Relaxed point defects in Ba3Sc2MoO9 (P-3m1)

Each is one defect in a periodic cell, named by the atoms that it adds and removes. Nearby atoms may have rearranged, and its site needn't be the most stable one. Unless it was free, the lattice is the bulk crystal's, which may come from another functional.

One O vacancy (Ba18Mo6O53Sc12, net moment 2 μB), relaxed in r2SCAN:
89
Lattice="-8.7283 -5.0393 0 8.7283 -5.0393 0 0 0 14.2798" pbc="T T T"
O -1.455 -7.559 0
Ba -2.782 -5.039 0
O 0.081 -5.039 0
Ba 2.909 -5.039 0
O 5.738 -5.039 0
Ba 8.601 -5.039 0
O -1.455 -2.52 0
O -4.397 -7.362 0.067
O 1.487 -2.323 0.067
Sc -2.943 -8.367 1.134
Sc 0.033 -3.328 1.134
Sc 2.909 -8.247 1.283
O -1.364 -9.288 2.439
Ba -0.018 -6.697 2.353
O 2.909 -6.662 2.41
Ba 5.836 -6.697 2.353
O -7.317 -4.334 2.37
O -4.321 -4.334 2.37
O -1.545 -4.248 2.439
Ba 2.909 -1.747 2.435
O -2.876 -6.647 2.484
O 1.516 -4.224 2.459
O 4.303 -4.224 2.459
O -0.034 -1.608 2.484
Mo -2.913 -5.044 3.558
Mo 2.909 -4.999 3.599
Mo 0.003 -0.005 3.558
O 0.026 -8.471 4.613
O -2.935 -3.432 4.613
O -7.356 -5.811 4.671
O -4.282 -5.811 4.671
O -1.548 -5.81 4.672
O 1.505 -5.822 4.657
O 4.313 -5.822 4.657
O 7.367 -5.81 4.672
O 2.909 -3.402 4.713
Ba 2.909 -8.386 4.834
Ba -0.002 -3.362 4.82
Ba 5.821 -3.362 4.82
Sc 0.004 -6.712 6.011
Sc 5.814 -6.712 6.011
Sc 2.909 -1.683 6.027
O -1.455 -7.559 7.14
O 1.45 -7.573 7.117
Ba -8.726 -5.039 7.14
O -5.819 -5.039 7.14
Ba -2.912 -5.039 7.14
O 0.001 -5.039 7.14
Ba 2.909 -5.039 7.14
O 5.818 -5.039 7.14
O -4.359 -2.534 7.117
O -1.455 -2.52 7.14
O -4.359 -7.545 7.162
O 1.45 -2.505 7.162
Sc 2.909 -8.395 8.253
Sc 0.004 -3.367 8.269
Sc 5.814 -3.367 8.269
Ba 2.909 -1.693 9.446
Ba -0.002 -6.717 9.459
Ba 5.821 -6.717 9.459
O 2.909 -6.677 9.566
O -7.356 -4.268 9.609
O -4.282 -4.268 9.609
O -1.548 -4.269 9.608
O 1.505 -4.256 9.623
O 4.313 -4.256 9.623
O 7.367 -4.269 9.608
O -2.935 -6.646 9.667
O 0.026 -1.607 9.667
Mo 0.003 -10.074 10.722
Mo 2.909 -5.079 10.681
Mo -2.913 -5.035 10.722
O -0.034 -8.471 11.796
Ba 2.909 -8.331 11.845
O 1.516 -5.855 11.821
O 4.303 -5.855 11.821
O -1.545 -5.83 11.841
O -2.876 -3.432 11.796
O -1.364 -0.791 11.841
O -7.317 -5.745 11.91
O -4.321 -5.745 11.91
Ba -0.018 -3.381 11.927
O 2.909 -3.416 11.87
Ba 5.836 -3.381 11.927
Sc 2.909 -1.831 12.997
Sc 0.033 -6.751 13.146
Sc -2.943 -1.711 13.146
O 1.487 -7.756 14.213
O -4.397 -2.716 14.213
